Relaxed structures from a DFT study of C on O's site in a stack of amorphous SiO2 between Mo(110) electrodes with 1.8 more O per nm²

They can include metastable forms and reference structures, such as a clean host or a free molecule. Learned potentials proposed many of the starting structures, and made any amorphous part.

A periodic cell (CMo80O87Si42, net moment 0.2 μB), relaxed in r2SCAN:
210
Lattice="10.3305 0 0 -0.961 10.8722 0 0.6395 -0.0669 28.3016" pbc="T T T"
Mo 0.251 2.468 0
Mo 8.01 3.127 0.049
Mo 5.123 6.458 0.034
Mo -0.45 10.705 0.044
Mo 8.166 0.483 0.122
Mo 2.958 1.738 0.102
Mo 5.331 3.797 0.056
Mo 2.785 4.311 0.05
Mo 7.75 5.903 0.095
Mo 2.46 7.214 0.058
Mo -0.079 7.797 0.096
Mo 7.374 8.576 0.06
Mo 2.114 9.888 0.161
Mo 4.392 0.014 2.173
Mo 9.378 1.405 2.215
Mo 6.738 2.118 2.231
Mo 4.148 2.748 2.242
Mo 1.457 3.444 2.221
Mo 9.15 4.125 2.229
Mo 6.521 4.807 2.224
Mo 3.88 5.484 2.189
Mo 8.914 6.828 2.205
Mo 6.238 7.536 2.186
Mo 3.637 8.187 2.231
Mo 0.991 8.891 2.239
Mo 8.688 9.546 2.185
Mo 6.023 10.274 2.194
Mo 1.679 0.746 2.27
Mo 1.224 6.148 2.252
Mo 8.195 0.4 4.44
Mo 7.969 3.105 4.448
Mo 7.711 5.829 4.444
Mo 5.058 6.505 4.443
Mo 2.436 7.18 4.45
Mo 7.468 8.552 4.43
Mo 4.833 9.222 4.435
Mo 5.561 1.07 4.452
Mo 2.907 1.733 4.452
Mo 0.251 2.451 4.482
Mo 5.311 3.789 4.467
Mo 2.673 4.456 4.451
Mo 0.024 5.159 4.477
Mo -0.215 7.868 4.451
Mo 2.191 9.904 4.46
Mo -0.466 10.604 4.46
Mo 4.372 0.049 6.63
Mo 6.276 7.54 6.627
Mo 1.002 8.893 6.648
Mo 1.68 0.755 6.71
Mo 9.383 1.423 6.737
Mo 6.737 2.091 6.712
Mo 4.086 2.77 6.711
Mo 1.453 3.448 6.691
Mo 9.133 4.146 6.716
Mo 6.5 4.785 6.66
Mo 3.838 5.5 6.682
Mo 1.218 6.159 6.722
Mo 8.893 6.875 6.679
Mo 3.629 8.185 6.688
Mo 8.678 9.584 6.701
Mo 6.039 10.228 6.669
Mo 5.59 1.021 8.787
Mo 2.963 1.652 8.791
Mo -0.035 5.112 8.827
Mo 7.692 5.936 8.795
Mo 5.139 6.484 8.754
Mo 4.833 9.297 8.781
Mo 2.182 9.914 8.773
Mo 8.244 0.478 8.864
Mo 0.171 2.566 8.947
Mo 7.838 3.113 8.919
Mo 5.219 3.941 8.947
Mo -0.25 7.912 8.851
Mo -0.407 10.424 8.916
Mo 2.592 4.366 8.968
Mo 2.483 7.295 8.951
Mo 7.36 8.6 8.955
O 1.849 2.733 10.049
O 9.328 6.321 10.309
O 9.825 0.734 10.389
O 4.096 6.979 10.528
O 6.398 3.194 10.589
Si 1.176 8.833 10.843
Si 4.232 5.368 10.915
O 7.059 8.504 10.877
O 2.651 5.037 11.337
Si 9.773 6.578 11.887
O 0.651 7.659 11.878
O 1.688 9.927 11.949
Si 9.768 0.653 12.037
Si 6.48 3.953 12.037
O 8.062 4.463 12.231
O 5.242 4.997 12.177
O 0.2 5.219 12.42
Si 7.595 8.635 12.384
O 8.383 10.052 12.516
O 8.833 1.854 12.565
O 0.869 0.933 12.662
Si 1.75 4.778 12.662
O 8.552 7.325 12.682
O 1.938 3.24 13.096
O 4.005 9.988 13.053
Si 8.321 3.195 13.304
Si 2.42 10.199 13.349
O 6.676 2.969 13.35
O 6.379 8.735 13.45
Si 1.726 1.766 13.724
O 2.361 5.678 13.839
O 3.058 0.85 13.874
Si 5.113 9.466 14.123
O 1.981 9.156 14.533
O 9.213 3.564 14.592
O 5.501 10.812 14.941
O 0.95 2.007 15.141
O 4.394 8.387 15.093
O 5.235 2.4 15.449
Si 2.36 5.413 15.434
Si 10.384 3.255 15.715
Si 2.877 8.394 15.666
O 3.721 4.612 15.787
Si 6.197 1.17 15.932
O 1.035 4.555 15.867
O 2.349 6.909 16.045
O 7.647 1.767 16.291
Si 4.855 3.657 16.402
O 6.248 4.435 16.797
O 2.86 9.241 17.039
O 9.709 2.885 17.155
O 5.526 0.684 17.327
O 5.289 6.796 17.313
Si 8.605 1.727 17.597
O 4.249 3.031 17.772
Si 6.422 5.682 17.815
O 0.427 9.585 17.844
C 9.375 0.146 17.867
O 7.986 6.089 18.037
O 3.073 0.734 18.124
Si 1.95 9.993 18.126
Si 4.475 1.513 18.263
O 2.947 6.194 18.844
Si 4.505 6.666 18.765
Si 9.45 9.882 18.76
O 7.708 1.905 18.988
O 8.762 8.432 18.991
O 0.223 6.453 19.052
Si 8.961 6.839 19.135
O 5.607 5.522 19.262
O 4.711 8.077 19.48
O 2.4 9.57 19.602
O 5.151 1.534 19.732
Si 1.644 6.233 19.844
Si 6.7 1.171 20.063
O 5.842 10.415 20.117
O -0.376 10.563 20.163
O 8.406 6.46 20.606
O 1.528 4.851 20.68
Si 5.253 9.011 20.669
O 1.96 7.389 20.933
Si 2.407 8.94 21.074
O 6.483 8.25 21.385
O 7.003 1.706 21.554
O 3.931 9.161 21.634
Si 7.4 6.962 21.752
Si -0.102 10.435 21.754
O 1.289 9.638 22.005
Si 1.335 4.301 22.181
O 6.458 5.746 22.187
O 10.34 3.358 22.27
O 8.887 9.702 22.299
O 1.051 0.954 22.557
O 2.571 3.316 22.625
Si 7.402 1.55 23.095
O 8.23 7.359 23.088
O 8.968 1.209 23.246
Si 10.362 2.025 23.213
O 1.277 5.532 23.245
O 4.927 4.144 23.308
Si 5.775 5.471 23.606
Si 8.388 8.879 23.586
O 7.291 2.979 23.812
O 6.496 0.469 23.893
Si 3.586 3.48 23.868
O 4.838 6.679 24.087
O 7.041 9.316 24.377
O 9.651 8.976 24.599
O 0.405 2.535 24.714
O 4.345 9.1 24.726
O 3.998 2.195 24.765
O 6.849 5.249 24.825
Si 1.774 5.615 24.807
O 2.949 4.512 24.936
Si 5.664 10.055 24.875
O 2.445 7.104 25.049
Si 7.251 3.737 25.212
Si 4.026 7.567 25.156
O 0.475 5.065 25.677
Si 10.37 3.449 26.046
O 8.651 3.589 26.027
O 6.067 3.102 26.144
Si 9.749 8.965 26.172
Si 4.524 2.354 26.329
O 5.732 10.442 26.459
O 4.588 7.42 26.715
O 0.893 9.264 26.796
O 9.253 7.555 26.87
O 8.806 10.079 26.941
O 2.466 5.571 27.232
Mo 5.493 9.112 28.141
Mo 6.162 0.872 28.233
Mo 0.771 5.098 28.286

A periodic cell (CMo80O87Si42), relaxed in r2SCAN:
210
Lattice="10.3305 0 0 -0.961 10.8722 0 0.6395 -0.0669 28.3016" pbc="T T T"
Mo 0.254 2.458 0.029
Mo 5.334 3.78 0.023
Mo 2.797 4.297 0.034
Mo 5.128 6.444 0.017
Mo 2.444 7.197 0.048
Mo -0.441 10.695 0.042
Mo 8.179 0.473 0.122
Mo 2.966 1.727 0.097
Mo 7.985 3.134 0.057
Mo 7.75 5.9 0.077
Mo -0.068 7.792 0.105
Mo 7.358 8.589 0.057
Mo 2.117 9.886 0.155
Mo 4.403 0.024 2.167
Mo 9.394 1.406 2.207
Mo 6.756 2.126 2.226
Mo 4.168 2.755 2.231
Mo 1.464 3.446 2.209
Mo 9.157 4.135 2.221
Mo 6.529 4.814 2.215
Mo 3.895 5.484 2.17
Mo 1.237 6.147 2.247
Mo 8.925 6.831 2.197
Mo 6.253 7.535 2.187
Mo 3.654 8.189 2.211
Mo 1.004 8.894 2.233
Mo 8.702 9.552 2.184
Mo 6.035 10.279 2.189
Mo 1.698 0.746 2.268
Mo 8.219 0.409 4.438
Mo 5.585 1.079 4.445
Mo 2.929 1.745 4.444
Mo 7.991 3.115 4.44
Mo 2.698 4.466 4.442
Mo 7.734 5.838 4.435
Mo 5.082 6.517 4.433
Mo 2.46 7.187 4.434
Mo -0.192 7.876 4.445
Mo 7.493 8.562 4.421
Mo 4.852 9.23 4.427
Mo 2.216 9.911 4.447
Mo 0.273 2.464 4.47
Mo 5.333 3.802 4.454
Mo 0.046 5.171 4.468
Mo -0.444 10.612 4.451
Mo 4.401 0.064 6.619
Mo 6.311 7.556 6.612
Mo 1.041 8.908 6.631
Mo 1.71 0.773 6.693
Mo 9.414 1.437 6.725
Mo 6.765 2.106 6.699
Mo 4.116 2.789 6.698
Mo 1.48 3.466 6.683
Mo 9.163 4.163 6.706
Mo 6.534 4.799 6.65
Mo 3.867 5.517 6.665
Mo 1.251 6.173 6.712
Mo 8.925 6.895 6.675
Mo 3.667 8.204 6.67
Mo 8.711 9.594 6.704
Mo 6.078 10.241 6.671
Mo 5.194 6.52 8.73
Mo 5.621 1.044 8.769
Mo 2.996 1.685 8.774
Mo 0.002 5.14 8.823
Mo 7.742 5.972 8.785
Mo 4.874 9.305 8.771
Mo 2.226 9.954 8.75
Mo 8.272 0.509 8.856
Mo 0.219 2.598 8.921
Mo 7.888 3.116 8.899
Mo 5.26 3.968 8.933
Mo 2.524 7.321 8.934
Mo -0.201 7.928 8.85
Mo -0.361 10.432 8.892
Mo 2.652 4.405 8.959
Mo 7.387 8.618 8.999
O 1.891 2.775 10.034
O 9.389 6.367 10.328
O 9.855 0.686 10.361
O 4.212 7.048 10.514
O 6.46 3.225 10.565
Si 1.274 8.789 10.811
Si 4.331 5.431 10.887
O 7.1 8.589 10.942
O 2.719 5.163 11.259
O 1.968 9.893 11.811
Si 9.812 6.641 11.908
O 0.644 7.774 11.943
Si 9.869 0.64 12
Si 6.564 3.988 12.002
O 8.154 4.507 12.172
O 5.32 5.025 12.165
O 0.296 5.311 12.447
O 1.024 0.898 12.52
O 8.996 1.895 12.504
Si 7.636 8.676 12.453
Si 1.855 4.863 12.596
O 8.447 10.089 12.587
O 8.574 7.343 12.719
O 2.042 3.293 12.882
O 4.213 10.063 13.085
Si 8.445 3.227 13.213
Si 2.61 10.253 13.233
O 6.808 2.981 13.293
Si 1.915 1.808 13.49
O 3.274 0.945 13.632
O 6.471 8.765 13.599
O 2.557 5.693 13.782
Si 5.271 9.645 14.236
O 2.082 9.279 14.435
O 9.344 3.564 14.507
O 6.792 0.188 14.849
O 1.206 2.065 14.929
O 5.389 2.573 15.406
Si 2.473 5.529 15.388
O 4.442 8.826 15.382
Si 0.283 3.27 15.506
O 1.126 4.648 15.727
Si 2.85 8.623 15.718
Si 6.333 1.332 15.885
O 3.75 4.676 15.894
O 2.461 7.05 15.951
Si 4.945 3.746 16.435
O 7.651 2.053 16.519
O 6.26 4.67 16.785
O 10.076 2.697 16.919
O 2.368 9.417 17.049
O 5.517 0.617 17.084
O 5.012 6.896 17.502
Si 8.822 1.957 17.61
O 4.448 2.97 17.776
Si 6.272 5.867 17.874
O 0.141 10.56 18.035
O 7.763 6.495 18.093
Si 4.833 1.48 18.288
Si 1.718 10.21 18.299
O 3.485 0.694 18.672
C 8.698 0.647 18.892
O 2.679 5.985 18.912
Si 4.239 6.467 18.908
O 8.792 8.816 19.011
O 0.002 6.601 19.117
Si 9.238 10.395 19.109
O 8.954 2.24 19.206
Si 8.8 7.195 19.172
O 5.458 5.392 19.25
O 5.959 1.621 19.444
O 1.826 9.277 19.609
Si 1.372 6.149 19.915
O 4.358 7.708 19.888
Si 7.153 0.647 19.981
O 5.523 10.044 20.029
O 0.524 -0.013 20.512
O 8.182 6.849 20.615
O 1.111 4.755 20.709
Si 4.917 8.83 20.877
O 1.798 7.203 21.066
Si 2.075 8.795 21.132
O 7.474 1.137 21.509
O 3.556 9.21 21.683
O 6.137 8.25 21.758
Si 7.21 7.03 21.867
Si -0.251 10.419 22.043
O 6.405 5.681 22.15
Si 1.112 4.203 22.228
O 0.996 9.413 22.151
O 8.653 9.728 22.426
O 10.197 3.178 22.464
O 2.423 3.278 22.584
O 1.042 0.81 22.985
Si 7.478 1.331 23.106
O 4.776 4.097 23.182
O 8.1 7.321 23.185
O 1.087 5.448 23.281
Si 10.355 1.942 23.521
Si 5.672 5.37 23.545
O 7.126 2.82 23.629
O 8.964 1.145 23.722
Si 8.277 8.826 23.714
O 6.458 0.307 23.839
Si 3.462 3.439 23.815
O 4.783 6.599 24.073
O 9.62 8.915 24.615
O 6.983 9.214 24.592
O 3.913 2.175 24.725
O 6.742 5.074 24.738
O 4.272 9.021 24.729
Si 1.682 5.585 24.803
O 0.543 2.567 24.918
O 2.86 4.484 24.889
Si 5.575 9.978 24.921
O 2.383 7.059 25.017
Si 7.182 3.56 25.063
Si 3.973 7.483 25.151
O 0.411 5.107 25.757
O 8.6 3.491 25.85
O 6.061 2.921 26.08
Si 10.275 3.504 26.136
Si 9.755 8.948 26.188
Si 4.458 2.326 26.285
O 5.587 10.446 26.477
O 4.554 7.35 26.701
O 0.904 9.248 26.786
O 9.246 7.545 26.894
O 8.827 10.086 26.934
O 2.478 5.544 27.216
Mo 6.175 0.884 28.223
Mo 5.509 9.111 28.164
Mo 0.768 5.086 28.257

A periodic cell (CMo80O87Si42, net moment 2 μB), relaxed in r2SCAN:
210
Lattice="10.3305 0 0 -0.961 10.8722 0 0.6395 -0.0669 28.3016" pbc="T T T"
Mo 0.251 2.467 -0.003
Mo 2.784 4.312 0.05
Mo 5.125 6.458 0.034
Mo -0.448 10.704 0.042
Mo 8.166 0.483 0.121
Mo 2.957 1.739 0.098
Mo 8.01 3.126 0.05
Mo 5.334 3.796 0.056
Mo 7.751 5.902 0.092
Mo 2.46 7.214 0.056
Mo -0.077 7.799 0.095
Mo 7.375 8.575 0.058
Mo 2.115 9.887 0.163
Mo 4.393 0.013 2.172
Mo 9.379 1.404 2.213
Mo 6.739 2.117 2.23
Mo 4.149 2.746 2.241
Mo 1.458 3.442 2.218
Mo 9.151 4.125 2.228
Mo 6.522 4.806 2.223
Mo 3.881 5.483 2.187
Mo 1.224 6.147 2.25
Mo 8.915 6.827 2.203
Mo 6.239 7.534 2.185
Mo 3.637 8.185 2.229
Mo 0.991 8.89 2.24
Mo 8.689 9.545 2.183
Mo 6.024 10.272 2.193
Mo 1.68 0.745 2.268
Mo 8.195 0.399 4.438
Mo 7.969 3.103 4.447
Mo 2.674 4.454 4.449
Mo 7.711 5.827 4.443
Mo 5.059 6.504 4.442
Mo 2.437 7.177 4.448
Mo -0.215 7.867 4.449
Mo 7.469 8.55 4.428
Mo 4.833 9.22 4.433
Mo 5.562 1.068 4.45
Mo 2.908 1.731 4.451
Mo 0.252 2.45 4.48
Mo 5.311 3.787 4.465
Mo 0.025 5.158 4.475
Mo 2.191 9.902 4.458
Mo -0.466 10.602 4.459
Mo 4.373 0.048 6.626
Mo 6.276 7.539 6.626
Mo 1 8.89 6.646
Mo 1.681 0.753 6.708
Mo 9.383 1.421 6.736
Mo 6.737 2.09 6.709
Mo 4.087 2.767 6.708
Mo 1.454 3.447 6.689
Mo 9.133 4.144 6.715
Mo 6.5 4.783 6.658
Mo 3.839 5.497 6.681
Mo 1.219 6.157 6.721
Mo 8.893 6.873 6.676
Mo 3.629 8.183 6.688
Mo 8.677 9.582 6.697
Mo 6.039 10.226 6.666
Mo 5.587 1.018 8.781
Mo 2.963 1.649 8.79
Mo -0.037 5.111 8.824
Mo 7.69 5.935 8.793
Mo 5.139 6.481 8.753
Mo -0.253 7.913 8.845
Mo 4.833 9.295 8.779
Mo 2.182 9.907 8.769
Mo 8.243 0.478 8.859
Mo 0.171 2.564 8.947
Mo 7.835 3.109 8.919
Mo 5.22 3.938 8.949
Mo 2.485 7.29 8.949
Mo 7.361 8.597 8.949
Mo -0.407 10.423 8.919
Mo 2.591 4.364 8.963
O 1.851 2.732 10.049
O 9.327 6.317 10.308
O 9.825 0.739 10.391
O 4.091 6.974 10.528
O 6.405 3.201 10.595
Si 1.172 8.851 10.838
Si 4.23 5.363 10.914
O 7.055 8.507 10.875
O 2.651 5.032 11.345
Si 9.776 6.584 11.882
O 0.659 7.66 11.864
Si 9.765 0.661 12.036
Si 6.48 3.961 12.041
O 1.671 9.933 11.964
O 8.059 4.477 12.243
O 5.239 5 12.182
O 0.198 5.226 12.427
Si 7.594 8.641 12.377
O 8.373 10.063 12.518
O 8.835 1.867 12.565
O 0.863 0.939 12.672
Si 1.748 4.782 12.666
O 8.56 7.338 12.679
O 1.934 3.246 13.116
O 3.997 9.987 13.057
Si 8.321 3.205 13.306
O 6.678 2.975 13.357
O 6.378 8.736 13.448
Si 2.411 10.199 13.357
Si 1.721 1.768 13.733
O 2.356 5.687 13.845
O 3.051 0.85 13.889
Si 5.108 9.459 14.118
O 1.978 9.154 14.542
O 9.209 3.567 14.603
O 5.492 10.801 14.948
O 4.394 8.374 15.088
O 0.944 2.007 15.153
Si 2.359 5.415 15.437
O 5.235 2.395 15.45
Si 10.383 3.26 15.719
Si 2.881 8.39 15.667
O 3.72 4.611 15.784
Si 6.19 1.162 15.931
O 1.034 4.556 15.877
O 2.351 6.907 16.057
O 7.649 1.745 16.292
Si 4.851 3.654 16.4
O 6.247 4.426 16.8
O 2.875 9.244 17.037
O 9.705 2.89 17.164
O 5.526 0.687 17.334
O 5.293 6.792 17.319
Si 8.597 1.744 17.599
O 4.24 3.029 17.768
Si 6.421 5.673 17.818
O 0.439 9.577 17.845
C 9.398 0.155 17.86
O 7.987 6.076 18.041
O 3.075 0.727 18.138
Si 1.964 9.986 18.127
Si 4.474 1.516 18.268
O 2.948 6.193 18.85
Si 4.508 6.659 18.771
Si 9.466 9.867 18.761
O 7.712 1.906 18.99
O 8.75 8.43 18.961
O 0.224 6.464 19.057
Si 8.96 6.836 19.132
O 5.606 5.51 19.264
O 4.721 8.067 19.491
O 2.407 9.55 19.6
O 5.153 1.547 19.735
Si 1.645 6.233 19.852
Si 6.699 1.174 20.067
O 5.836 10.417 20.106
O -0.381 10.56 20.158
O 8.407 6.477 20.606
O 1.521 4.848 20.68
Si 5.255 9.014 20.674
O 1.966 7.384 20.944
Si 2.411 8.937 21.079
O 6.49 8.266 21.394
O 7.009 1.703 21.556
O 3.933 9.166 21.636
Si 7.401 6.971 21.757
Si -0.104 10.435 21.755
O 1.289 9.641 21.997
Si 1.334 4.3 22.184
O 6.453 5.756 22.18
O 10.339 3.357 22.269
O 8.887 9.699 22.295
O 1.048 0.956 22.55
O 2.571 3.316 22.623
Si 7.402 1.549 23.1
O 8.232 7.36 23.091
O 8.969 1.207 23.248
Si 10.361 2.026 23.215
O 1.277 5.533 23.245
O 4.927 4.148 23.299
Si 5.774 5.474 23.601
Si 8.388 8.881 23.589
O 7.289 2.978 23.812
O 6.493 0.467 23.89
Si 3.588 3.481 23.866
O 4.837 6.68 24.084
O 7.04 9.318 24.375
O 9.653 8.984 24.597
O 0.407 2.535 24.713
O 4.344 9.099 24.722
O 4.002 2.196 24.761
O 6.856 5.254 24.811
Si 1.774 5.615 24.808
O 2.951 4.514 24.932
Si 5.662 10.054 24.877
O 2.444 7.106 25.045
Si 7.252 3.743 25.21
Si 4.024 7.566 25.155
O 0.474 5.064 25.672
Si 10.37 3.449 26.049
O 8.651 3.589 26.023
O 6.059 3.122 26.139
Si 9.75 8.966 26.173
Si 4.526 2.354 26.328
O 5.729 10.442 26.457
O 4.588 7.418 26.711
O 0.895 9.265 26.791
O 9.254 7.554 26.864
O 8.805 10.079 26.937
O 2.466 5.57 27.228
Mo 5.496 9.111 28.142
Mo 6.162 0.872 28.234
Mo 0.771 5.097 28.287

A periodic cell (CMo80O87Si42, net moment 2 μB), relaxed in HSE06:
210
Lattice="10.3305 0 0 -0.961 10.8722 0 0.6395 -0.0669 28.3016" pbc="T T T"
Mo 0.241 2.44 0.026
Mo 8.169 0.439 0.149
Mo 2.972 1.745 0.123
Mo 8.015 3.105 0.075
Mo 5.342 3.776 0.091
Mo 2.771 4.3 0.1
Mo 7.758 5.889 0.117
Mo 5.12 6.444 0.077
Mo 2.449 7.178 0.082
Mo -0.061 7.784 0.135
Mo 7.368 8.557 0.088
Mo -0.44 10.659 0.062
Mo 2.112 9.87 0.214
Mo 9.377 1.376 2.204
Mo 6.739 2.09 2.229
Mo 4.154 2.719 2.247
Mo 1.454 3.417 2.217
Mo 9.149 4.096 2.227
Mo 6.525 4.776 2.23
Mo 3.88 5.459 2.188
Mo 8.912 6.795 2.203
Mo 6.234 7.504 2.187
Mo 3.632 8.154 2.236
Mo 0.99 8.864 2.242
Mo 8.685 9.521 2.19
Mo 6.029 10.249 2.207
Mo 3.434 10.853 2.165
Mo 1.67 0.719 2.266
Mo 1.224 6.116 2.255
Mo 8.19 0.372 4.42
Mo 5.565 1.043 4.443
Mo 2.91 1.703 4.426
Mo 7.973 3.073 4.432
Mo 5.312 3.761 4.44
Mo 2.672 4.428 4.434
Mo 7.709 5.796 4.43
Mo 5.054 6.481 4.436
Mo 2.434 7.152 4.431
Mo -0.217 7.838 4.435
Mo 7.467 8.523 4.422
Mo 4.829 9.196 4.412
Mo 2.189 9.878 4.448
Mo -0.469 10.578 4.439
Mo 0.247 2.427 4.465
Mo 0.022 5.134 4.458
Mo 4.376 0.029 6.585
Mo 6.507 4.751 6.631
Mo 3.837 5.466 6.631
Mo 6.262 7.509 6.586
Mo 0.983 8.859 6.609
Mo 6.038 10.19 6.65
Mo 1.679 0.726 6.672
Mo 9.383 1.398 6.704
Mo 6.727 2.067 6.675
Mo 4.077 2.737 6.673
Mo 1.457 3.421 6.653
Mo 9.128 4.118 6.696
Mo 1.218 6.129 6.693
Mo 8.887 6.851 6.652
Mo 3.617 8.159 6.667
Mo 8.664 9.556 6.66
Mo 5.549 0.963 8.694
Mo 2.948 1.623 8.729
Mo 7.68 5.953 8.728
Mo 5.12 6.438 8.685
Mo 4.808 9.271 8.724
Mo 2.148 9.844 8.706
Mo 8.24 0.495 8.791
Mo -0.044 5.094 8.769
Mo -0.271 7.917 8.766
Mo 0.173 2.556 8.883
Mo 7.84 3.03 8.891
Mo 5.213 3.93 8.901
Mo 2.609 4.321 8.907
Mo 2.493 7.248 8.872
Mo 7.364 8.529 8.921
Mo -0.42 10.411 8.862
O 1.848 2.728 9.971
O 9.311 6.293 10.231
O 9.825 0.753 10.332
O 4.055 6.951 10.432
O 6.48 3.311 10.529
O 7.043 8.581 10.817
Si 1.205 8.998 10.798
Si 4.219 5.349 10.856
O 2.655 5.013 11.313
O 0.665 7.695 11.652
Si 9.78 6.635 11.782
Si 9.756 0.72 11.979
Si 6.506 4.031 11.993
O 5.244 5.039 12.122
O 1.642 9.937 12.051
O 8.063 4.57 12.255
Si 7.581 8.704 12.322
O 0.21 5.308 12.381
O 8.879 1.976 12.479
O 8.301 10.15 12.482
O 0.849 0.949 12.646
Si 1.738 4.808 12.631
O 8.592 7.428 12.584
O 1.87 3.27 13.088
O 3.987 10.041 13.099
O 6.69 3.009 13.278
Si 8.327 3.268 13.272
O 6.362 8.749 13.394
Si 2.404 10.238 13.413
Si 1.684 1.793 13.713
O 2.357 5.691 13.817
O 3.018 0.891 13.91
Si 5.123 9.485 14.115
O 9.182 3.592 14.6
O 2 9.2 14.611
O 5.557 10.813 14.94
O 0.904 2.026 15.128
O 4.421 8.409 15.1
O 5.303 2.406 15.426
Si 2.368 5.412 15.405
Si 10.366 3.284 15.708
O 3.723 4.59 15.735
Si 2.913 8.396 15.694
Si 6.232 1.164 15.929
O 1.035 4.569 15.851
O 2.388 6.9 16.03
O 7.681 1.729 16.332
Si 4.865 3.655 16.363
O 6.236 4.452 16.782
O 2.899 9.2 17.093
O 9.715 2.912 17.165
O 5.527 0.683 17.305
O 5.279 6.805 17.342
Si 8.632 1.754 17.631
O 4.238 3.019 17.716
Si 6.407 5.681 17.817
C 9.457 0.18 17.903
O 0.468 9.567 17.889
O 7.973 6.081 18.042
O 3.096 0.718 18.132
Si 4.486 1.519 18.239
Si 1.991 9.979 18.158
Si 4.498 6.654 18.792
Si 9.491 9.855 18.794
O 2.938 6.198 18.878
O 7.743 1.898 19.022
O 8.762 8.422 18.953
O 0.209 6.435 19.089
Si 8.95 6.829 19.136
O 5.593 5.495 19.255
O 4.724 8.049 19.528
O 2.433 9.586 19.641
O 5.171 1.58 19.699
Si 1.637 6.234 19.879
Si 6.696 1.182 20.076
O 5.804 10.424 20.112
O -0.383 10.523 20.208
O 8.372 6.478 20.6
O 1.545 4.864 20.729
Si 5.251 9.018 20.691
O 1.939 7.408 20.948
Si 2.417 8.946 21.107
O 6.505 8.298 21.403
O 6.965 1.695 21.579
O 3.939 9.15 21.666
Si 7.381 6.98 21.756
Si -0.089 10.43 21.801
O 1.312 9.654 22.038
Si 1.363 4.303 22.227
O 6.404 5.792 22.181
O 10.365 3.368 22.297
O 8.923 9.692 22.374
O 1.056 0.963 22.571
O 2.595 3.311 22.656
Si 7.393 1.522 23.113
O 8.229 7.34 23.084
O 8.968 1.218 23.203
Si 10.361 2.029 23.225
O 4.945 4.142 23.328
O 1.307 5.517 23.305
Si 5.792 5.467 23.622
Si 8.398 8.84 23.628
O 6.521 0.41 23.899
O 7.263 2.916 23.877
Si 3.615 3.463 23.897
O 4.862 6.645 24.172
O 7.058 9.278 24.421
O 0.376 2.514 24.737
O 9.647 8.881 24.655
O 4.035 2.176 24.784
O 6.92 5.239 24.783
O 4.362 9.067 24.76
Si 1.8 5.58 24.871
Si 5.68 10.02 24.909
O 2.972 4.476 24.976
O 2.468 7.072 25.104
Si 7.25 3.731 25.242
Si 4.04 7.544 25.213
O 0.489 5.028 25.722
Si 10.362 3.415 26.084
O 8.643 3.566 26.063
O 6.024 3.198 26.177
Si 9.734 8.895 26.226
Si 4.539 2.333 26.357
O 5.74 10.41 26.488
O 4.591 7.43 26.781
O 0.878 9.202 26.827
O 9.234 7.495 26.941
O 8.807 10.021 26.99
O 2.47 5.537 27.259
Mo 5.52 9.089 28.162
Mo 6.158 0.838 28.276
Mo 0.779 5.069 28.299
